Relaxed crystal structures

Cu2CdSiSe3S (Pmn21), relaxed in r2SCAN+rVV10:
{"group": "Pmn2_1", "cell": {"a": 7.876, "b": 6.718, "c": 6.427}, "sites": [["Cu", "4b", 0.2393, 0.3171, 0], ["Cd", "2a", 0, 0.8602, 1.0012], ["Si", "2a", 0, 0.1818, 0.5097], ["S", "2a", 0, 0.2072, 0.844], ["Se", "2a", 0, 0.8537, 0.4114], ["Se", "4b", 0.2299, 0.3432, 0.3725]]}
